Relaxed structures: Pnma LaScO3(100) on Pnma LaFeO3(100)

1 cell of LaScO3(100) on 1 of LaFeO3(100), with [001] along [001]; the film is strained by −2.5% and −3.3% in the plane and +2.5% along its normal. The learned potential PET-MAD placed the film on the substrate, for up to three pairs of terminations. DFT then relaxed up to 6 Å on each side of the interface, with the rest of the substrate held and the rest of the film rigid, and the same atoms of each slab alone.

The interface (14 Fe, 28 La, 84 O and 14 Sc atoms), relaxed in r2SCAN+rVV10:
140
Lattice="5.5332 0 0 0 7.8196 0 0 0 53.76" pbc="T T F"
O 3.807 0.089 7.4
O 3.803 3.819 7.399
La 2.934 5.866 8.23
O 0.402 1.957 8.27
Fe 5.383 0.086 8.444
Fe 5.381 3.827 8.443
O 5.338 5.861 8.436
La 2.817 1.957 8.452
O 1.54 4.141 9.47
O 1.538 7.588 9.466
O 4.352 0.262 10.038
O 4.351 3.643 10.037
La 0.08 5.864 10.92
Fe 2.748 0.021 11.1
O 2.384 1.955 11.062
Fe 2.749 3.89 11.1
O 3.104 5.865 11.088
La 5.513 1.955 11.304
O 1.223 4.206 12.323
O 1.223 7.522 12.324
O 3.972 0.311 12.664
O 3.972 3.599 12.664
La 2.731 5.865 13.702
O 0.413 1.955 13.79
Fe 0 0 13.868
Fe 0 3.91 13.868
O 5.12 5.865 13.945
La 2.802 1.955 14.033
O 1.561 4.221 15.071
O 1.561 7.508 15.071
O 4.328 0.311 15.436
O 4.328 3.599 15.436
La 0.035 5.865 16.474
Fe 2.767 0 16.639
O 2.353 1.955 16.562
Fe 2.767 3.91 16.639
O 3.18 5.865 16.717
La 5.498 1.955 16.805
O 1.206 4.221 17.843
O 1.206 7.508 17.843
O 3.972 0.311 18.208
O 3.972 3.599 18.208
La 2.731 5.865 19.245
O 0.413 1.955 19.334
Fe 0 0 19.411
Fe 0 3.91 19.411
O 5.12 5.865 19.489
La 2.802 1.955 19.577
O 1.561 4.221 20.615
O 1.561 7.508 20.615
O 4.331 0.313 20.965
O 4.331 3.597 20.966
La 0.041 5.865 22.011
O 2.376 1.955 22.091
Fe 2.779 0.004 22.157
Fe 2.779 3.906 22.157
O 3.184 5.865 22.206
La 5.519 1.955 22.315
O 1.22 4.21 23.349
O 1.22 7.519 23.35
O 3.986 0.307 23.733
O 3.985 3.603 23.733
La 2.743 5.865 24.701
O 0.443 1.955 24.797
Fe 0.024 0.013 24.923
Fe 0.024 3.897 24.923
O 5.122 5.865 24.936
La 2.817 1.955 25.071
O 1.595 4.283 26.096
O 1.595 7.446 26.097
O 4.407 0.334 26.551
O 4.407 3.576 26.551
La 0.068 5.865 27.449
O 2.248 1.955 27.534
Sc 2.765 0.009 27.784
Sc 2.765 3.901 27.783
O 3.29 5.865 27.912
La 5.482 1.955 28.003
O 1.118 4.309 28.972
O 1.118 7.419 28.972
O 3.886 0.395 29.506
O 3.886 3.514 29.506
La 2.699 5.864 30.394
O 0.56 1.955 30.462
Sc 0.008 0.006 30.701
Sc 0.007 3.904 30.701
O 4.992 5.864 30.9
La 2.841 1.955 31.019
O 1.667 4.301 31.906
O 1.669 7.428 31.905
O 4.435 0.4 32.465
O 4.431 3.509 32.464
La 0.071 5.865 33.349
O 2.214 1.955 33.457
Sc 2.77 -0.001 33.664
Sc 2.769 3.91 33.664
O 3.325 5.865 33.872
La 5.468 1.955 33.979
O 1.107 4.311 34.864
O 1.106 7.417 34.865
O 3.871 0.399 35.431
O 3.875 3.509 35.429
La 2.703 5.865 36.316
O 0.559 1.955 36.423
Sc 0.003 0 36.63
Sc 0.004 3.91 36.63
O 4.981 5.864 36.838
La 2.838 1.955 36.945
O 1.667 4.31 37.83
O 1.666 7.418 37.831
O 4.435 0.4 38.396
O 4.431 3.509 38.395
La 0.071 5.865 39.281
O 2.214 1.955 39.388
Sc 2.77 -0.001 39.595
Sc 2.769 3.91 39.596
O 3.325 5.865 39.803
La 5.468 1.955 39.91
O 1.107 4.311 40.795
O 1.106 7.417 40.796
O 3.871 0.399 41.362
O 3.875 3.509 41.36
La 2.707 5.866 42.202
O 0.553 1.956 42.39
Sc 5.516 3.916 42.572
Sc 5.515 7.816 42.572
O 4.982 5.866 42.776
La 2.873 1.956 42.904
O 1.698 4.28 43.708
O 1.696 7.446 43.709
O 4.386 0.381 44.313
O 4.386 3.529 44.311
La 5.508 5.869 45.289
O 2.437 1.958 45.478
Sc 2.618 4.005 45.454
Sc 2.616 7.729 45.456
La 0.056 1.958 45.781
O 3.288 5.867 45.863
O 0.845 4.031 46.417
O 0.846 7.699 46.42

The strained slab of Pnma LaScO3(100) alone (14 La, 42 O and 14 Sc atoms), relaxed in r2SCAN+rVV10:
70
Lattice="5.5332 0 0 0 7.8196 0 0 0 33.6" pbc="T T F"
O 4.699 0.117 7.01
O 4.699 3.79 7.01
O 2.26 1.954 7.558
La 5.506 5.863 7.641
O 3.055 5.863 7.901
Sc 2.926 0.091 7.95
Sc 2.926 3.816 7.95
La 0.035 1.953 8.155
O 1.162 4.274 9.119
O 1.162 7.453 9.118
O 3.849 0.361 9.706
O 3.849 3.546 9.706
La 2.663 5.863 10.512
O 0.548 1.954 10.668
Sc 0.021 0.003 10.855
Sc 0.02 3.904 10.855
O 4.991 5.863 11.01
La 2.837 1.953 11.22
O 1.658 4.309 12.077
O 1.659 7.417 12.076
O 4.433 0.398 12.629
O 4.429 3.507 12.627
La 0.068 5.863 13.513
O 2.211 1.953 13.621
Sc 2.766 3.909 13.828
Sc 2.767 7.817 13.828
O 3.323 5.863 14.035
La 5.466 1.953 14.143
O 1.104 4.31 15.028
O 1.104 7.416 15.029
O 3.868 0.398 15.595
O 3.872 3.507 15.593
La 2.7 5.863 16.479
O 0.557 1.953 16.586
Sc 0.001 3.908 16.794
Sc 0.001 7.818 16.793
O 4.979 5.863 17.001
La 2.836 1.954 17.109
O 1.665 4.309 17.994
O 1.663 7.416 17.994
O 4.433 0.398 18.56
O 4.429 3.507 18.558
La 0.068 5.863 19.444
O 2.211 1.953 19.552
Sc 2.766 3.909 19.759
Sc 2.767 7.817 19.759
O 3.323 5.863 19.966
La 5.466 1.953 20.074
O 1.104 4.31 20.959
O 1.104 7.416 20.96
O 3.868 0.398 21.526
O 3.872 3.507 21.524
La 2.704 5.864 22.366
O 0.551 1.954 22.554
Sc 5.513 3.914 22.736
Sc 5.513 7.814 22.735
O 4.98 5.864 22.94
La 2.87 1.955 23.068
O 1.696 4.278 23.871
O 1.694 7.444 23.873
O 4.383 0.38 24.476
O 4.384 3.527 24.475
La 5.506 5.867 25.453
O 2.434 1.956 25.641
Sc 2.615 4.003 25.618
Sc 2.614 7.727 25.62
La 0.054 1.956 25.945
O 3.286 5.865 26.026
O 0.843 4.03 26.581
O 0.843 7.698 26.583

The interface (14 Fe, 28 La, 84 O and 14 Sc atoms), relaxed in r2SCAN+rVV10:
140
Lattice="5.5332 0 0 0 7.8196 0 0 0 53.76" pbc="T T F"
O 3.826 0.021 7.42
O 2.05 3.878 7.363
Fe 0.411 3.865 8.311
O 5.289 5.624 8.311
Fe 5.365 0.057 8.432
O 0.181 1.993 8.356
La 2.92 5.769 8.39
La 2.816 1.887 8.474
O 1.488 7.561 9.307
O 4.061 3.632 9.822
O 1.283 4.092 9.953
O 4.355 0.176 10.067
La 0.024 5.834 11.005
O 2.352 1.876 11.08
O 3.069 5.876 11.136
Fe 2.776 0.005 11.202
La 5.479 2.037 11.224
Fe 2.728 3.854 11.177
O 1.2 7.496 12.329
O 1.254 4.212 12.472
O 3.972 0.311 12.702
O 3.972 3.599 12.702
La 2.731 5.865 13.739
O 0.413 1.955 13.827
Fe 0 0 13.905
Fe 0 3.91 13.905
O 5.12 5.865 13.983
La 2.802 1.955 14.071
O 1.561 4.221 15.109
O 1.561 7.508 15.109
O 4.328 0.311 15.473
O 4.328 3.599 15.473
La 0.035 5.865 16.511
O 2.353 1.955 16.599
Fe 2.767 0 16.677
Fe 2.767 3.91 16.677
La 5.498 1.955 16.843
O 3.18 5.865 16.755
O 1.206 4.221 17.881
O 1.206 7.508 17.881
O 3.972 0.311 18.245
O 3.972 3.599 18.245
La 2.731 5.865 19.283
Fe 0 0 19.449
O 0.413 1.955 19.371
Fe 0 3.91 19.449
O 5.12 5.865 19.527
La 2.802 1.955 19.615
O 1.561 4.221 20.652
O 1.561 7.508 20.652
O 4.331 0.313 21.002
O 4.332 3.596 21.004
La 0.041 5.865 22.048
O 2.376 1.954 22.129
Fe 2.779 0.004 22.195
Fe 2.778 3.906 22.195
O 3.184 5.864 22.244
La 5.519 1.955 22.352
O 1.219 4.21 23.386
O 1.221 7.518 23.387
O 3.986 0.306 23.77
O 3.985 3.603 23.771
La 2.743 5.864 24.738
O 0.443 1.954 24.835
Fe 0.024 0.012 24.96
Fe 0.024 3.896 24.96
O 5.122 5.864 24.974
La 2.817 1.954 25.109
O 1.595 4.282 26.134
O 1.594 7.445 26.135
O 4.407 0.333 26.587
O 4.408 3.575 26.588
La 0.068 5.863 27.486
O 2.248 1.953 27.571
Sc 2.765 0.008 27.821
Sc 2.765 3.899 27.82
O 3.291 5.863 27.949
La 5.481 1.954 28.04
O 1.118 4.308 29.009
O 1.119 7.417 29.01
O 3.887 0.394 29.543
O 3.886 3.513 29.543
La 2.7 5.862 30.431
O 0.56 1.953 30.498
Sc 0.008 0.004 30.738
Sc 0.007 3.902 30.738
O 4.993 5.863 30.937
La 2.841 1.953 31.056
O 1.667 4.299 31.943
O 1.669 7.427 31.942
O 4.435 0.398 32.502
O 4.431 3.507 32.5
La 0.071 5.863 33.386
O 2.214 1.953 33.494
Sc 2.769 3.909 33.701
Sc 2.77 7.817 33.701
O 3.325 5.863 33.909
La 5.468 1.953 34.016
O 1.107 4.309 34.901
O 1.106 7.416 34.902
O 3.871 0.397 35.468
O 3.875 3.507 35.466
La 2.703 5.863 36.352
O 0.559 1.953 36.459
Sc 0.004 3.908 36.667
Sc 0.003 7.818 36.666
O 4.981 5.863 36.875
La 2.838 1.953 36.982
O 1.667 4.309 37.867
O 1.666 7.416 37.867
O 4.435 0.398 38.433
O 4.431 3.507 38.431
La 0.071 5.863 39.317
O 2.214 1.953 39.425
Sc 2.769 3.909 39.632
Sc 2.77 7.817 39.632
O 3.325 5.863 39.84
La 5.468 1.953 39.947
O 1.107 4.309 40.832
O 1.106 7.416 40.833
O 3.871 0.397 41.399
O 3.875 3.507 41.397
La 2.707 5.864 42.239
O 0.553 1.954 42.427
Sc 5.516 3.914 42.609
Sc 5.515 7.814 42.609
O 4.982 5.864 42.813
La 2.873 1.954 42.941
O 1.698 4.278 43.744
O 1.696 7.444 43.746
O 4.386 0.379 44.35
O 4.386 3.527 44.348
La 5.508 5.867 45.326
O 2.437 1.956 45.515
Sc 2.618 4.003 45.491
Sc 2.616 7.727 45.493
La 0.056 1.956 45.818
O 3.288 5.865 45.9
O 0.845 4.03 46.454
O 0.846 7.698 46.456
